Relaxed structures: Nb5As4

In Nb5As4, one Nb atom in 15 (12-fold site) was replaced by Sc, Ti or W. All runs used one cell of 27 atoms, in which the atoms and the lattice relaxed.

Nb5As4 (I4/m), relaxed in r2SCAN (VASP):
{"group": "I4/m", "cell": {"a": 9.892, "c": 3.468}, "sites": [["As", "8h", 0.0539, 0.72, 0], ["Nb", "2a", 0, 0, 0], ["Nb", "8h", 0.1304, 0.1949, 0.5]]}

Nb5As4 (I4/m), relaxed in PBEsol (VASP):
{"group": "I4/m", "cell": {"a": 9.823, "c": 3.396}, "sites": [["As", "8h", 0.0527, 0.7155, 0], ["Nb", "2a", 0, 0, 0], ["Nb", "8h", 0.131, 0.1946, 0.5]]}

Sc substituting for Nb (12-fold site) in Nb5As4 (I4/m), 1 in 15, relaxed in r2SCAN (VASP):
{"group": "I4/m", "cell": {"a": 9.924, "c": 10.435}, "sites": [["As", "8h", 0.0557, 0.7236, 0], ["As", "16i", 0.0533, 0.7202, 0.3344], ["Nb", "4e", 0, 0, 0.3331], ["Nb", "8h", 0.1298, 0.195, 0.5], ["Nb", "16i", 0.1338, 0.1973, 0.1706], ["Sc", "2a", 0, 0, 0]]}

Sc substituting for Nb (12-fold site) in Nb5As4 (I4/m), 1 in 15, relaxed in PBEsol (VASP):
{"group": "I4/m", "cell": {"a": 9.856, "c": 10.198}, "sites": [["As", "8h", 0.054, 0.7182, 0], ["As", "16i", 0.052, 0.7157, 0.3338], ["Nb", "4e", 0, 0, 0.3323], ["Nb", "8h", 0.1306, 0.1941, 0.5], ["Nb", "16i", 0.1339, 0.197, 0.1694], ["Sc", "2a", 0, 0, 0]]}

Ti substituting for Nb (12-fold site) in Nb5As4 (I4/m), 1 in 15, relaxed in r2SCAN (VASP):
{"group": "I4/m", "cell": {"a": 9.871, "c": 10.425}, "sites": [["As", "8h", 0.0541, 0.7242, 0], ["As", "16i", 0.0538, 0.7192, 0.3338], ["Nb", "4e", 0, 0, 0.3333], ["Nb", "8h", 0.1305, 0.1952, 0.5], ["Nb", "16i", 0.1311, 0.1948, 0.1679], ["Ti", "2a", 0, 0, 0]]}

Ti substituting for Nb (12-fold site) in Nb5As4 (I4/m), 1 in 15, relaxed in PBEsol (VASP):
{"group": "I4/m", "cell": {"a": 9.808, "c": 10.185}, "sites": [["As", "8h", 0.053, 0.7187, 0], ["As", "16i", 0.0525, 0.7146, 0.3335], ["Nb", "4e", 0, 0, 0.3325], ["Nb", "8h", 0.1309, 0.1945, 0.5], ["Nb", "16i", 0.1315, 0.1946, 0.1675], ["Ti", "2a", 0, 0, 0]]}

W substituting for Nb (12-fold site) in Nb5As4 (I4/m), 1 in 15, relaxed in r2SCAN (VASP):
{"group": "I4/m", "cell": {"a": 9.864, "c": 10.397}, "sites": [["As", "8h", 0.0536, 0.7198, 0], ["As", "16i", 0.0545, 0.7196, 0.3332], ["Nb", "4e", 0, 0, 0.3338], ["Nb", "8h", 0.13, 0.195, 0.5], ["Nb", "16i", 0.1284, 0.1938, 0.1654], ["W", "2a", 0, 0, 0]]}

W substituting for Nb (12-fold site) in Nb5As4 (I4/m), 1 in 15, relaxed in PBEsol (VASP):
{"group": "I4/m", "cell": {"a": 9.792, "c": 10.197}, "sites": [["As", "8h", 0.0524, 0.7153, 0], ["As", "16i", 0.053, 0.7154, 0.3332], ["Nb", "4e", 0, 0, 0.3334], ["Nb", "8h", 0.131, 0.1946, 0.5], ["Nb", "16i", 0.1296, 0.1936, 0.1655], ["W", "2a", 0, 0, 0]]}
